Relaxed structures: P4/nmm BaZrN2(001) on Pnma Ca2Si(100)

5 cells of BaZrN2(001) on 2 of Ca2Si(100), with [2-10] along [001]; the film is strained by +3.3% and −3.3% in the plane and +0.4% along its normal. The learned potential PET-MAD placed the film on the substrate, for up to three pairs of terminations. DFT then relaxed up to 6 Å on each side of the interface, with the rest of the substrate held and the rest of the film rigid, and the same atoms of each slab alone.

The interface (30 Ba, 48 Ca, 60 N, 24 Si and 30 Zr atoms), relaxed in r2SCAN+rVV10:
192
Lattice="0 8.9982 0 -9.618 0 0 0 0 60.48" pbc="T T F"
Ca -8.418 7.293 6.988
Ca -3.609 7.293 6.988
Ca -8.423 3.648 7.461
Ca -3.614 3.648 7.461
Si -6.013 5.552 8.104
Si -1.204 5.552 8.104
Si -8.417 0.95 8.519
Si -3.608 0.95 8.519
Ca -6.011 8.471 9.157
Ca -1.202 8.471 9.157
Ca -6.009 2.896 10.043
Ca -1.2 2.896 10.043
Ca -8.412 6.114 10.405
Ca -3.603 6.114 10.405
Ca -8.416 0.677 11.483
Ca -3.607 0.677 11.483
Si -6.011 8.062 12.143
Si -1.202 8.062 12.143
Si -8.416 3.563 12.19
Si -3.607 3.563 12.19
Ca -6.011 5.175 12.892
Ca -1.202 5.175 12.892
Ca -6.011 1.607 13.918
Ca -1.202 1.607 13.918
Ca -8.416 7.391 14.209
Ca -3.607 7.391 14.209
Ca -8.416 3.823 15.236
Ca -3.607 3.823 15.236
Si -6.011 5.436 15.938
Si -1.202 5.436 15.938
Si -8.416 0.936 15.985
Si -3.607 0.936 15.985
Ca -6.011 8.322 16.687
Ca -1.202 8.322 16.687
Ca -6.011 2.892 17.713
Ca -1.202 2.892 17.713
Ca -8.416 6.106 18.004
Ca -3.607 6.106 18.004
Ca -8.416 0.676 19.031
Ca -3.607 0.676 19.031
Si -6.011 8.062 19.733
Si -1.202 8.062 19.733
Si -8.416 3.563 19.78
Si -3.607 3.563 19.78
Ca -6.011 5.175 20.482
Ca -1.202 5.175 20.482
Ca -6.011 1.607 21.508
Ca -1.202 1.607 21.508
Ca -8.416 7.391 21.799
Ca -3.607 7.391 21.799
Ca -8.416 3.823 22.825
Ca -3.607 3.823 22.825
Si -6.011 5.436 23.527
Si -1.202 5.436 23.527
Si -8.399 0.945 23.57
Si -3.618 0.961 23.663
Ca -5.995 8.309 24.263
Ca -1.221 8.33 24.404
Ca -5.865 2.916 25.235
Ca -1.289 2.948 25.337
Ca -8.367 6.022 25.575
Ca -3.838 6.011 25.673
Ca -8.211 0.783 26.56
Ca -3.757 0.51 26.982
Si -6.021 7.661 27.235
Si -3.546 3.432 27.388
Si -1.051 8.26 27.435
Si -8.647 3.751 27.487
Ca -6.032 4.349 28.523
Ca -1.855 5.532 28.489
Ca -0.95 2.014 28.702
Ca -8.325 7.073 28.749
Ba -6.906 1.125 30.391
Ba -4.957 6.877 30.529
Ba -3.433 2.985 30.829
N -6.122 3.904 30.913
Ba -8.934 4.56 30.949
N -2.198 5.689 30.897
Ba -1.37 8.386 30.897
N -0.521 2.075 31
N -8.014 7.531 30.969
N -4.231 0.332 31.086
Zr -6.123 3.909 32.921
Zr -2.268 5.674 32.913
Zr -4.229 0.303 33.041
Zr -0.393 2.066 32.985
Zr -8.025 7.502 32.954
N -8.073 3.008 33.556
N -4.195 4.784 33.559
N -0.35 6.582 33.575
N -2.29 1.184 33.692
N -6.136 8.391 33.687
N -9.025 0.281 33.795
N -5.185 2.124 33.8
N -1.321 3.893 33.77
N -7.088 5.683 33.771
N -3.23 7.464 33.753
Zr -7.107 1.21 34.42
Zr -3.248 3.003 34.436
Zr -9.015 4.795 34.427
Zr -5.16 6.577 34.419
Zr -1.319 8.369 34.438
N -7.093 1.191 36.415
N -3.246 2.99 36.415
N -9.016 4.79 36.415
N -5.169 6.59 36.415
N -1.322 8.389 36.415
Ba -4.21 0.293 36.606
Ba -0.363 2.093 36.606
Ba -6.133 3.893 36.606
Ba -2.286 5.692 36.606
Ba -8.057 7.492 36.606
Ba -7.096 1.193 39.158
Ba -3.249 2.993 39.158
Ba -9.02 4.793 39.158
Ba -5.172 6.592 39.158
Ba -1.325 8.392 39.158
N -4.21 0.292 39.35
N -0.362 2.091 39.35
N -6.133 3.891 39.35
N -2.286 5.691 39.35
N -8.057 7.49 39.35
Zr -4.211 0.292 41.343
Zr -0.364 2.091 41.343
Zr -6.135 3.891 41.343
Zr -2.288 5.691 41.343
Zr -8.058 7.49 41.343
N -2.287 1.192 41.999
N -8.058 2.991 41.999
N -4.21 4.791 41.999
N -0.363 6.591 41.999
N -6.134 8.39 41.999
N -9.019 0.292 42.163
N -5.172 2.091 42.163
N -1.325 3.891 42.163
N -7.095 5.691 42.163
N -3.248 7.49 42.163
Zr -7.096 1.193 42.819
Zr -3.248 2.992 42.819
Zr -9.019 4.792 42.819
Zr -5.172 6.592 42.819
Zr -1.325 8.391 42.819
N -7.093 1.191 44.812
N -3.246 2.99 44.812
N -9.016 4.79 44.812
N -5.169 6.59 44.812
N -1.322 8.389 44.812
Ba -4.21 0.293 45.003
Ba -0.363 2.093 45.003
Ba -6.133 3.893 45.003
Ba -2.286 5.692 45.003
Ba -8.057 7.492 45.003
Ba -7.096 1.193 47.555
Ba -3.249 2.993 47.555
Ba -9.02 4.793 47.555
Ba -5.172 6.592 47.555
Ba -1.325 8.392 47.555
N -4.21 0.292 47.747
N -0.362 2.091 47.747
N -6.133 3.891 47.747
N -2.286 5.691 47.747
N -8.057 7.49 47.747
Zr -4.21 0.291 49.736
Zr -0.363 2.091 49.736
Zr -6.133 3.89 49.736
Zr -2.286 5.69 49.736
Zr -8.057 7.49 49.736
N -2.286 1.189 50.36
N -8.057 2.989 50.36
N -4.21 4.788 50.36
N -0.362 6.588 50.36
N -6.133 8.387 50.36
N -9.018 0.286 50.558
N -5.171 2.086 50.558
N -1.324 3.886 50.558
N -7.094 5.685 50.558
N -3.247 7.485 50.558
Zr -7.096 1.189 51.194
Zr -3.248 2.988 51.194
Zr -9.019 4.788 51.194
Zr -5.172 6.588 51.194
Zr -1.325 8.387 51.194
N -7.092 1.182 53.17
N -3.244 2.982 53.17
N -9.015 4.781 53.17
N -5.168 6.581 53.17
N -1.321 8.381 53.17
Ba -4.204 0.291 53.517
Ba -0.357 2.09 53.517
Ba -6.128 3.89 53.517
Ba -2.28 5.69 53.517
Ba -8.051 7.489 53.517

The strained slab of P4/nmm BaZrN2(001) alone (30 Ba, 60 N and 30 Zr atoms), relaxed in r2SCAN+rVV10:
120
Lattice="0 8.9982 0 -9.618 0 0 0 0 36" pbc="T T F"
Ba -6.908 1.135 6.647
Ba -3.061 2.935 6.646
Ba -8.833 4.734 6.647
Ba -4.984 6.535 6.647
Ba -1.137 8.334 6.647
N -4.27 0.319 6.922
N -0.423 2.119 6.922
N -6.194 3.918 6.922
N -2.346 5.718 6.922
N -8.118 7.518 6.922
Zr -4.193 0.298 8.896
Zr -0.346 2.098 8.896
Zr -6.116 3.898 8.896
Zr -2.269 5.697 8.896
Zr -8.04 7.497 8.896
N -2.277 1.204 9.543
N -8.048 3.003 9.542
N -4.2 4.803 9.542
N -0.353 6.602 9.542
N -6.124 8.402 9.542
N -9.011 0.296 9.721
N -5.164 2.096 9.721
N -1.316 3.895 9.721
N -7.087 5.695 9.721
N -3.24 7.495 9.721
Zr -7.087 1.201 10.362
Zr -3.24 3.001 10.363
Zr -9.011 4.801 10.362
Zr -5.163 6.6 10.363
Zr -1.316 8.4 10.363
N -7.09 1.202 12.351
N -3.242 3.001 12.351
N -9.013 4.801 12.351
N -5.166 6.601 12.351
N -1.319 8.4 12.351
Ba -4.207 0.304 12.541
Ba -0.359 2.104 12.541
Ba -6.13 3.904 12.541
Ba -2.283 5.703 12.541
Ba -8.054 7.503 12.541
Ba -7.093 1.204 15.094
Ba -3.245 3.004 15.094
Ba -9.016 4.803 15.094
Ba -5.169 6.603 15.094
Ba -1.322 8.403 15.094
N -4.206 0.303 15.285
N -0.359 2.102 15.285
N -6.13 3.902 15.285
N -2.283 5.702 15.285
N -8.054 7.501 15.285
Zr -4.208 0.303 17.279
Zr -0.361 2.103 17.279
Zr -6.132 3.902 17.279
Zr -2.284 5.702 17.279
Zr -8.055 7.501 17.279
N -2.284 1.203 17.935
N -8.054 3.002 17.935
N -4.207 4.802 17.935
N -0.36 6.602 17.935
N -6.131 8.401 17.935
N -9.016 0.303 18.099
N -5.169 2.102 18.099
N -1.321 3.902 18.099
N -7.092 5.702 18.099
N -3.245 7.501 18.099
Zr -7.092 1.204 18.755
Zr -3.245 3.003 18.755
Zr -9.016 4.803 18.755
Zr -5.169 6.603 18.755
Zr -1.322 8.402 18.755
N -7.09 1.202 20.748
N -3.242 3.001 20.748
N -9.013 4.801 20.748
N -5.166 6.601 20.748
N -1.319 8.4 20.748
Ba -4.207 0.304 20.938
Ba -0.359 2.104 20.938
Ba -6.13 3.904 20.938
Ba -2.283 5.703 20.938
Ba -8.054 7.503 20.938
Ba -7.093 1.204 23.491
Ba -3.245 3.004 23.491
Ba -9.016 4.803 23.491
Ba -5.169 6.603 23.491
Ba -1.322 8.403 23.491
N -4.206 0.303 23.683
N -0.359 2.102 23.683
N -6.13 3.902 23.683
N -2.283 5.702 23.683
N -8.054 7.501 23.683
Zr -4.207 0.302 25.672
Zr -0.36 2.102 25.672
Zr -6.13 3.901 25.672
Zr -2.283 5.701 25.672
Zr -8.054 7.501 25.672
N -2.283 1.2 26.296
N -8.053 2.999 26.296
N -4.206 4.799 26.296
N -0.359 6.599 26.296
N -6.13 8.398 26.296
N -9.015 0.297 26.494
N -5.168 2.097 26.494
N -1.32 3.897 26.494
N -7.091 5.696 26.494
N -3.244 7.496 26.494
Zr -7.092 1.2 27.13
Zr -3.245 2.999 27.13
Zr -9.016 4.799 27.13
Zr -5.169 6.599 27.13
Zr -1.322 8.398 27.13
N -7.088 1.193 29.106
N -3.241 2.993 29.106
N -9.012 4.792 29.106
N -5.165 6.592 29.106
N -1.318 8.392 29.106
Ba -4.201 0.302 29.453
Ba -0.354 2.101 29.453
Ba -6.124 3.901 29.453
Ba -2.277 5.701 29.453
Ba -8.048 7.5 29.453
